Relaxed structures from a DFT study of these cases:
- the reaction La* + F* + Hdmae(g) → La(dmae)* + HF(g) (dmae = 2-dimethylaminoethoxide) at a top La atom (originally bonded to 9 F) on LaF3(0001)
- the reaction La(dmae)* + 2 F* → La vacancy + LaF2(dmae)(g) (dmae = 2-dimethylaminoethoxide) at a top La atom (originally bonded to 9 F) on LaF3(0001)
- the reaction La* + 3 F* → La vacancy + LaF3(g) at a top La atom (originally bonded to 9 F) on LaF3(0001)
- the reaction La* + 3 F* + Hdmae(g) → La vacancy + LaF2(dmae)(g) + HF(g) (dmae = 2-dimethylaminoethoxide) at a top La atom (originally bonded to 9 F) on LaF3(0001)
- the etch reaction LaF3(s) + Hdmae(g) → LaF2(dmae)(g) + HF(g) (dmae = 2-dimethylaminoethoxide) of bulk LaF3 (P-3c1)
- a top La atom (originally bonded to 9 F) carrying 1 dmae (the surface has 1 F fewer; dmae = 2-dimethylaminoethoxide) on LaF3(0001)

They can include metastable forms and reference structures, such as a clean host or a free molecule. Learned potentials proposed many of the starting structures, and made any amorphous part.

A slab (C4F80H10La27NO), relaxed in r2SCAN+rVV10 with the first 24 atoms held:
123
Lattice="12.3864 0 0 6.1932 10.727 0 0 0 30" pbc="T T F"
F 9.851 0.834 6.003
F 6.738 0.966 6.004
F 1.99 1.778 6.003
F 3.66 4.408 6.004
F 12.938 4.535 6
F 8.18 5.353 6.004
F 9.845 7.982 6
F 6.738 8.114 6.003
F 14.376 8.937 6
F 10.323 3.577 6.57
F 16.513 7.152 6.57
F 10.322 10.725 6.57
F 0 0 7.025
F 6.193 3.575 7.03
F 12.386 7.151 7.018
La 8.314 2.275 7.205
La 4.007 2.389 7.205
La 12.455 2.486 7.204
La 14.505 5.848 7.205
La 10.198 5.968 7.205
La 6.259 6.062 7.205
La 8.312 9.424 7.204
La 16.392 9.543 7.204
La 12.455 9.638 7.205
F 8.26 0.002 8.022
F 2.065 3.573 8.022
F 8.253 7.151 8.024
F 2.287 0.91 8.414
F 5.838 1.14 8.412
F 10.456 1.531 8.41
F 8.481 4.483 8.412
F 12.032 4.717 8.409
F 4.264 5.104 8.405
F 14.668 8.063 8.413
F 5.835 8.288 8.41
F 10.458 8.674 8.411
F 8.083 2.169 9.613
F 12.659 2.334 9.605
F 4.034 2.647 9.605
F 14.283 5.734 9.597
F 6.462 5.907 9.607
F 10.218 6.218 9.605
F 8.076 9.325 9.606
F 12.665 9.501 9.607
F 16.424 9.802 9.602
F 10.323 10.725 10.344
F 10.326 3.576 10.356
F 16.51 7.156 10.352
La 6.181 1.135 10.848
La 2.108 1.199 10.84
La 10.302 1.229 10.839
La 12.381 4.725 10.836
La 4.105 4.803 10.826
La 8.303 4.775 10.839
La 6.179 8.301 10.827
La 14.485 8.359 10.848
La 10.308 8.379 10.851
F 6.193 3.57 11.013
F 12.391 7.146 10.966
F 6.199 10.725 11.004
F 8.271 0.004 11.288
F 2.072 3.571 11.269
F 8.257 7.156 11.265
F 14.66 6.146 12.041
F 16.571 9.245 12.046
F 4.17 2.067 12.056
F 12.13 2.492 12.055
F 8.488 2.572 12.074
F 10.392 5.666 12.055
F 5.917 6.066 12.056
F 12.119 9.619 12.068
F 8.507 9.743 12.059
F 4.03 4.476 13.244
F 10.36 0.903 13.262
F 6.461 1.304 13.263
F 1.845 1.356 13.308
F 12.668 4.847 13.272
F 8.053 5.007 13.256
F 10.22 8.03 13.261
F 6.467 8.475 13.273
F 14.232 8.512 13.271
F 4.138 7.148 13.649
F 10.295 3.576 13.676
F 10.382 10.711 13.729
La 4.129 2.277 14.449
La 14.57 5.99 14.438
La 16.543 9.414 14.436
La 8.319 2.432 14.477
La 12.257 2.461 14.461
La 10.285 5.845 14.459
La 6.109 6.06 14.46
La 8.395 9.598 14.455
La 12.358 9.602 14.576
F 6.186 3.655 14.773
F 12.389 7.125 14.847
F 0.025 0.011 14.906
F 14.535 10.722 14.875
F 14.436 3.56 14.983
F 8.239 7.167 14.983
F 2.699 0.832 15.748
O 5.834 1.085 15.729
F 10.3 1.811 15.698
F 8.731 4.457 15.688
F 11.81 4.474 15.693
F 4.15 5.371 15.672
F 14.986 8 15.671
F 5.64 8.057 15.705
F 10.309 8.88 15.688
C 5.692 1.227 17.121
H 8.163 0.257 17.361
H 4.807 1.839 17.382
N 12.725 9.638 17.356
H 6.556 1.761 17.545
H 14.775 9.278 17.55
H 10.73 10.2 17.515
H 13.158 7.598 17.562
H 11.427 8.007 17.58
C 14.055 10.046 17.824
C 11.703 10.604 17.794
C 12.416 8.316 17.913
H 14.061 10.172 18.917
H 11.731 10.723 18.891
H 12.436 8.334 19.012

A slab (C4F80H10La27NO), relaxed in r2SCAN+rVV10 with the first 24 atoms held:
123
Lattice="12.3864 0 0 6.1932 10.727 0 0 0 30" pbc="T T F"
F 9.851 0.834 6.003
F 6.738 0.966 6.004
F 1.99 1.778 6.003
F 3.66 4.408 6.004
F 12.938 4.535 6
F 8.18 5.353 6.004
F 9.845 7.982 6
F 6.738 8.114 6.003
F 14.376 8.937 6
F 10.323 3.577 6.57
F 16.513 7.152 6.57
F 10.322 10.725 6.57
F 0 0 7.025
F 6.193 3.575 7.03
F 12.386 7.151 7.018
La 8.314 2.275 7.205
La 4.007 2.389 7.205
La 12.455 2.486 7.204
La 14.505 5.848 7.205
La 10.198 5.968 7.205
La 6.259 6.062 7.205
La 8.312 9.424 7.204
La 16.392 9.543 7.204
La 12.455 9.638 7.205
F 8.263 -0.001 8.008
F 2.061 3.572 8.006
F 8.257 7.156 8.005
F 2.273 0.895 8.418
F 5.838 1.167 8.408
F 10.474 1.523 8.414
F 8.458 4.474 8.41
F 12.023 4.732 8.417
F 4.284 5.087 8.414
F 14.662 8.052 8.413
F 5.833 8.311 8.408
F 10.47 8.667 8.419
F 8.137 2.128 9.61
F 12.665 2.369 9.617
F 3.963 2.619 9.61
F 14.317 5.693 9.594
F 6.484 5.993 9.605
F 10.153 6.202 9.604
F 8.101 9.298 9.617
F 12.68 9.556 9.597
F 16.399 9.784 9.611
F 10.315 3.588 10.397
F 16.505 7.139 10.39
F 10.33 10.724 10.383
La 6.191 1.158 10.833
La 10.285 1.229 10.841
F 6.193 3.585 10.775
La 12.384 4.728 10.84
La 4.08 4.772 10.84
La 8.289 4.801 10.833
F 12.383 7.154 10.788
La 6.174 8.298 10.827
La 10.281 8.362 10.843
La 14.484 8.367 10.829
F 0.006 0.002 10.945
La 2.123 1.214 10.857
F 14.431 3.568 11.284
F 8.248 7.175 11.283
F 14.465 10.722 11.274
F 14.559 6.19 12.038
F 12.103 9.524 12.049
F 4.284 2.142 12.081
F 12.073 2.447 12.078
F 8.384 2.644 12.085
F 10.469 5.749 12.06
F 5.907 5.955 12.066
F 16.618 9.248 12.064
F 8.487 9.779 12.085
F 6.625 1.058 13.205
F 3.802 4.455 13.229
F 8.151 5.23 13.219
F 10.159 0.889 13.275
F 1.873 1.484 13.293
F 12.666 4.781 13.3
F 10.189 8.095 13.328
F 6.542 8.357 13.276
F 14.284 8.567 13.279
F 4.163 7.113 13.649
F 4.16 0.095 13.742
F 10.25 3.563 13.691
F 6.19 3.617 14.385
La 14.563 5.984 14.432
La 12.329 9.635 14.442
La 8.308 2.3 14.497
La 12.255 2.474 14.474
La 10.255 5.825 14.463
La 6.191 6.07 14.459
La 16.511 9.374 14.461
La 8.411 9.605 14.472
La 4.067 2.377 14.584
F 6.188 10.718 14.743
F 12.368 7.141 14.769
F 14.362 3.606 15.121
F 8.305 7.211 15.123
F 14.539 10.61 15.091
O 5.996 1.094 15.649
F 8.54 4.423 15.627
F 4.216 5.266 15.601
F 2.499 0.864 15.734
F 10.34 1.787 15.713
F 11.724 4.476 15.725
F 15.012 7.917 15.702
F 5.657 8.053 15.711
F 10.413 9.118 15.761
C 6.09 0.849 17.029
H 6.387 3.486 17.153
H 12.42 10.499 17.25
N 4.446 2.661 17.348
H 4.01 0.631 17.476
H 6.979 1.343 17.456
H 5.11 4.63 17.577
C 4.83 1.297 17.748
H 2.414 2.3 17.712
C 5.481 3.623 17.745
H 2.879 4.014 17.674
C 3.181 3.019 17.999
H 4.978 1.242 18.84
H 5.739 3.506 18.808
H 3.284 3.017 19.094

A slab (C4F80H10La27NO), relaxed in r2SCAN+rVV10 with the first 24 atoms held:
123
Lattice="12.3864 0 0 6.1932 10.727 0 0 0 30" pbc="T T F"
F 9.851 0.834 6.003
F 6.738 0.966 6.004
F 1.99 1.778 6.003
F 3.66 4.408 6.004
F 12.938 4.535 6
F 8.18 5.353 6.004
F 9.845 7.982 6
F 6.738 8.114 6.003
F 14.376 8.937 6
F 10.323 3.577 6.57
F 16.513 7.152 6.57
F 10.322 10.725 6.57
F 0 0 7.025
F 6.193 3.575 7.03
F 12.386 7.151 7.018
La 8.314 2.275 7.205
La 4.007 2.389 7.205
La 12.455 2.486 7.204
La 14.505 5.848 7.205
La 10.198 5.968 7.205
La 6.259 6.062 7.205
La 8.312 9.424 7.204
La 16.392 9.543 7.204
La 12.455 9.638 7.205
F 8.259 0.001 8.026
F 2.067 3.574 8.025
F 8.257 7.151 8.025
F 2.293 0.91 8.416
F 5.831 1.137 8.413
F 10.454 1.526 8.412
F 8.485 4.487 8.406
F 12.032 4.716 8.402
F 4.259 5.1 8.413
F 14.674 8.065 8.409
F 5.835 8.291 8.407
F 10.453 8.675 8.409
F 8.07 2.178 9.605
F 12.663 2.337 9.607
F 4.037 2.642 9.619
F 14.266 5.748 9.597
F 6.466 5.91 9.596
F 10.235 6.219 9.6
F 8.074 9.323 9.603
F 12.654 9.481 9.605
F 16.43 9.795 9.606
F 10.319 3.579 10.338
F 16.512 7.152 10.35
F 4.126 0.003 10.352
La 10.292 1.229 10.834
La 12.362 4.735 10.829
La 4.099 4.795 10.843
La 8.299 4.778 10.831
La 6.173 8.312 10.83
La 10.294 8.375 10.836
La 14.491 8.357 10.832
La 2.119 1.211 10.861
La 6.159 1.166 10.857
F 0.003 0.006 11.013
F 6.195 3.584 11.013
F 12.387 7.158 11.002
F 8.254 0.002 11.257
F 14.44 3.586 11.286
F 8.251 7.159 11.26
F 10.35 5.688 12.046
F 5.927 6.074 12.034
F 14.675 6.146 12.037
F 4.168 2.111 12.105
F 12.093 2.51 12.054
F 8.502 2.575 12.057
F 16.551 9.248 12.058
F 12.087 9.645 12.058
F 8.518 9.713 12.053
F 6.543 1.243 13.25
F 12.6 4.948 13.246
F 10.298 0.893 13.278
F 1.744 1.286 13.265
F 4.109 4.504 13.267
F 8.043 4.969 13.252
F 10.291 8.076 13.291
F 6.457 8.467 13.273
F 14.207 8.509 13.278
F 4.128 7.144 13.64
F 4.13 0.084 13.742
F 10.313 3.566 13.669
La 6.107 6.019 14.421
La 14.536 6.016 14.422
La 8.376 9.608 14.449
La 8.371 2.399 14.464
La 12.253 2.406 14.452
La 10.316 5.829 14.456
La 16.507 9.384 14.467
La 12.275 9.634 14.455
La 4.104 2.37 14.638
F 6.255 3.568 14.825
F 14.365 3.568 14.816
F 8.267 7.162 14.945
F 12.373 7.17 14.896
F 18.55 10.685 14.916
F 14.48 10.684 14.969
F 2.502 0.879 15.708
F 5.774 0.948 15.681
F 10.323 1.788 15.712
F 8.78 4.441 15.68
F 11.859 4.453 15.68
O 4.13 5.228 15.687
F 5.624 7.981 15.708
F 15.017 7.965 15.712
F 10.334 9.032 15.719
C 4.146 5.383 17.086
H 14.348 3.851 17.244
N 3.857 2.916 17.417
H 4.805 6.211 17.389
H 5.669 3.931 17.494
H 15.535 5.664 17.462
H 1.935 2.128 17.624
H 3.908 0.857 17.825
C 2.452 3.067 17.816
C 4.628 4.119 17.776
H 5.473 1.668 17.926
C 4.413 1.767 18.147
H 2.373 3.306 18.887
H 4.604 4.273 18.869
H 4.279 1.896 19.231

A slab (C4F80H10La27NO), relaxed in r2SCAN+rVV10 with the first 24 atoms held:
123
Lattice="12.3864 0 0 6.1932 10.727 0 0 0 30" pbc="T T F"
F 9.851 0.834 6.003
F 6.738 0.966 6.004
F 1.99 1.778 6.003
F 3.66 4.408 6.004
F 12.938 4.535 6
F 8.18 5.353 6.004
F 9.845 7.982 6
F 6.738 8.114 6.003
F 14.376 8.937 6
F 10.323 3.577 6.57
F 16.513 7.152 6.57
F 10.322 10.725 6.57
F 0 0 7.025
F 6.193 3.575 7.03
F 12.386 7.151 7.018
La 8.314 2.275 7.205
La 4.007 2.389 7.205
La 12.455 2.486 7.204
La 14.505 5.848 7.205
La 10.198 5.968 7.205
La 6.259 6.062 7.205
La 8.312 9.424 7.204
La 16.392 9.543 7.204
La 12.455 9.638 7.205
F 8.258 0.001 8.015
F 2.064 3.573 8.015
F 8.254 7.151 8.019
F 2.281 0.906 8.409
F 5.836 1.146 8.424
F 10.463 1.529 8.411
F 8.476 4.478 8.416
F 12.03 4.722 8.409
F 4.269 5.102 8.405
F 14.663 8.058 8.414
F 5.834 8.296 8.411
F 10.467 8.674 8.417
F 8.099 2.146 9.614
F 12.665 2.355 9.606
F 4.003 2.645 9.602
F 14.294 5.719 9.598
F 6.468 5.925 9.604
F 10.206 6.216 9.606
F 8.09 9.314 9.602
F 12.673 9.518 9.616
F 16.4 9.799 9.6
F 10.32 3.577 10.367
F 16.515 7.156 10.364
F 10.329 10.723 10.359
La 2.111 1.203 10.829
La 10.296 1.226 10.837
La 12.38 4.722 10.834
La 4.101 4.8 10.823
La 8.3 4.782 10.84
La 6.19 8.299 10.828
La 14.489 8.365 10.848
La 6.192 1.127 10.862
F 12.393 7.147 10.931
La 10.308 8.377 10.86
F 0.004 0.001 10.954
F 6.193 3.565 10.956
F 8.272 0.004 11.305
F 2.07 3.572 11.285
F 8.261 7.155 11.272
F 4.206 2.081 12.047
F 14.642 6.164 12.041
F 16.601 9.262 12.041
F 12.113 2.47 12.056
F 8.453 2.584 12.073
F 10.407 5.682 12.058
F 5.931 6.031 12.052
F 12.118 9.598 12.089
F 8.475 9.743 12.052
F 4.012 4.479 13.239
F 10.277 0.913 13.27
F 6.482 1.251 13.321
F 1.857 1.398 13.269
F 12.679 4.83 13.266
F 8.072 5.02 13.267
F 10.181 8.03 13.282
F 6.486 8.423 13.27
F 14.266 8.58 13.27
F 4.142 7.137 13.628
F 10.311 3.579 13.666
F 10.354 10.706 13.693
La 4.096 2.27 14.433
La 14.57 5.975 14.431
La 16.517 9.404 14.427
La 8.391 9.582 14.449
La 8.361 2.43 14.474
La 12.28 2.461 14.462
La 10.288 5.844 14.463
La 6.111 6.05 14.458
La 12.359 9.632 14.603
F 6.195 3.617 14.746
F 0.004 0 14.821
F 12.384 7.143 14.826
F 8.337 0.017 14.99
F 14.435 3.567 14.999
F 8.247 7.16 15.025
F 14.983 7.962 15.632
F 2.583 0.855 15.697
F 10.347 1.828 15.706
F 8.747 4.442 15.694
F 11.829 4.489 15.686
F 4.162 5.358 15.666
F 5.625 8.057 15.693
F 10.327 8.961 15.719
O 5.636 1.002 15.784
C 5.327 0.947 17.159
H 4.428 0.338 17.328
N 13.032 9.744 17.523
H 15.097 10.121 17.482
H 5.108 1.954 17.553
H 7.379 1.017 17.706
H 12.357 7.78 17.814
H 14.659 8.432 17.778
C 6.505 0.394 17.923
H 11.089 9.004 17.886
C 14.392 9.462 17.993
C 12.119 8.787 18.161
H 6.327 0.445 19.011
H 14.472 9.642 19.076
H 12.22 8.814 19.256

A molecule (C4F2H10LaNO), relaxed in r2SCAN+rVV10:
19
C4F2H10LaNO
La -2.279 0.86 0.468
F -2.535 1.001 -1.654
F -1.369 2.552 1.419
O -1.69 -1.151 1.122
C -0.544 -1.859 0.772
C 0.144 -1.169 -0.404
N 0.217 0.286 -0.179
C 1.081 0.618 0.957
C 0.673 0.98 -1.385
H -0.778 -2.891 0.473
H 0.148 -1.936 1.625
H -0.455 -1.317 -1.308
H 1.147 -1.588 -0.588
H 2.106 0.257 0.793
H 0.691 0.167 1.868
H 1.091 1.698 1.092
H 1.691 0.674 -1.662
H -0.009 0.763 -2.206
H 0.669 2.055 -1.204
